Relaxed surfaces of RuBe5 (F-43m)

Miller indices refer to the conventional cell with roughly a = 5.9 Å. A slab's termination, or an adsorbate's site, needn't be the most stable one. Unless it was free, the lattice is the bulk crystal's, which may come from another functional.

A (111) slab (15 Be and 3 Ru atoms), relaxed in RPBE with the first 6 atoms held:
18
Lattice="4.2419 0 0 -2.121 3.6736 0 0 0 23.5083" pbc="T T F"
Be 0 0 10.674
Be 2.121 1.225 11.117
Ru 0 2.449 11.539
Be 1.069 0.617 12.835
Be 3.173 0.617 12.835
Be 2.121 2.439 12.835
Be 2.121 1.225 7.631
Be 0 2.449 7.594
Ru 0 0 7.974
Be -1.055 1.84 9.403
Be 1.055 1.84 9.403
Be 0 3.668 9.403
Be 0 2.449 14.036
Be 0 0 14.514
Ru 2.121 1.225 15.197
Be 0 1.248 16.122
Be -1.041 3.05 16.122
Be 1.041 3.05 16.122

A (111) slab with C added as an adsorbate (45 Be, 1 C and 9 Ru atoms), relaxed in RPBE with the first 36 atoms held:
55
Lattice="0 7.3472 0 -6.3629 3.6736 0 0 0 23.5083" pbc="T T F"
Be 0 1.248 6.137
Be -5.282 3.05 6.137
Be -3.201 3.05 6.137
Be -1.041 3.05 6.137
Be -2.121 4.921 6.137
Be -5.322 6.723 6.137
Be -3.161 6.723 6.137
Be -1.08 6.723 6.137
Be -4.242 8.595 6.137
Ru -2.121 1.225 7.061
Ru -4.242 4.898 7.061
Ru 0 4.898 7.061
Be 0 0 7.744
Be -2.121 3.674 7.744
Be -4.242 7.347 7.744
Be -4.242 2.449 8.223
Be 0 2.449 8.223
Be -2.121 6.123 8.223
Be -1.069 0.617 9.424
Be -2.121 2.439 9.424
Be -5.294 4.291 9.424
Be -3.19 4.291 9.424
Be -1.052 4.291 9.424
Be -4.242 6.113 9.424
Be 0 6.113 9.424
Be -5.311 7.964 9.424
Be -3.173 7.964 9.424
Ru -4.242 2.449 10.719
Ru 0 2.449 10.719
Ru -2.121 6.123 10.719
Be -2.121 1.225 11.142
Be -4.242 4.898 11.142
Be 0 4.898 11.142
Be 0 0 11.585
Be -2.121 3.674 11.585
Be -4.242 7.347 11.585
Be -0.042 3.661 12.839
Be -5.323 5.519 12.843
Be -3.16 5.519 12.843
Be -2.079 7.334 12.839
Be -1.055 1.834 12.863
Be -4.242 3.669 12.896
Be -1.066 5.507 12.863
Be -5.308 9.179 12.857
Be -3.176 9.179 12.857
Ru -4.242 7.337 14.09
Ru -6.22 3.67 14.357
Ru -2.264 3.67 14.357
Be -0.067 4.835 14.628
Be -2.054 8.508 14.628
Be -0.063 2.507 14.661
Be -2.058 6.181 14.661
Be -4.242 5.29 14.808
C -4.242 3.654 14.872
Be -4.242 9.363 14.862

A (111) slab (45 Be and 9 Ru atoms), relaxed in RPBE with the first 36 atoms held:
54
Lattice="0 7.3472 0 -6.3629 3.6736 0 0 0 23.5083" pbc="T T F"
Be 0 1.248 6.137
Be -5.282 3.05 6.137
Be -3.201 3.05 6.137
Be -1.041 3.05 6.137
Be -2.121 4.921 6.137
Be -5.322 6.723 6.137
Be -3.161 6.723 6.137
Be -1.08 6.723 6.137
Be -4.242 8.595 6.137
Ru -2.121 1.225 7.061
Ru -4.242 4.898 7.061
Ru 0 4.898 7.061
Be 0 0 7.744
Be -2.121 3.674 7.744
Be -4.242 7.347 7.744
Be -4.242 2.449 8.223
Be 0 2.449 8.223
Be -2.121 6.123 8.223
Be -1.069 0.617 9.424
Be -2.121 2.439 9.424
Be -5.294 4.291 9.424
Be -3.19 4.291 9.424
Be -1.052 4.291 9.424
Be -4.242 6.113 9.424
Be 0 6.113 9.424
Be -5.311 7.964 9.424
Be -3.173 7.964 9.424
Ru -4.242 2.449 10.719
Ru 0 2.449 10.719
Ru -2.121 6.123 10.719
Be -2.121 1.225 11.142
Be -4.242 4.898 11.142
Be 0 4.898 11.142
Be 0 0 11.585
Be -2.121 3.674 11.585
Be -4.242 7.347 11.585
Be -3.187 1.84 12.855
Be -1.056 1.84 12.856
Be -4.242 3.668 12.856
Be -0.001 3.668 12.856
Be -5.308 5.514 12.855
Be -3.176 5.514 12.855
Be -1.065 5.514 12.856
Be -2.12 7.342 12.856
Be -5.297 9.187 12.855
Ru -6.359 3.675 14.275
Ru -2.125 3.675 14.275
Ru -4.242 7.348 14.274
Be -2.121 1.225 14.626
Be -4.242 4.899 14.624
Be 0 4.899 14.626
Be 0 2.449 14.662
Be -4.242 2.45 14.662
Be -2.121 6.123 14.662
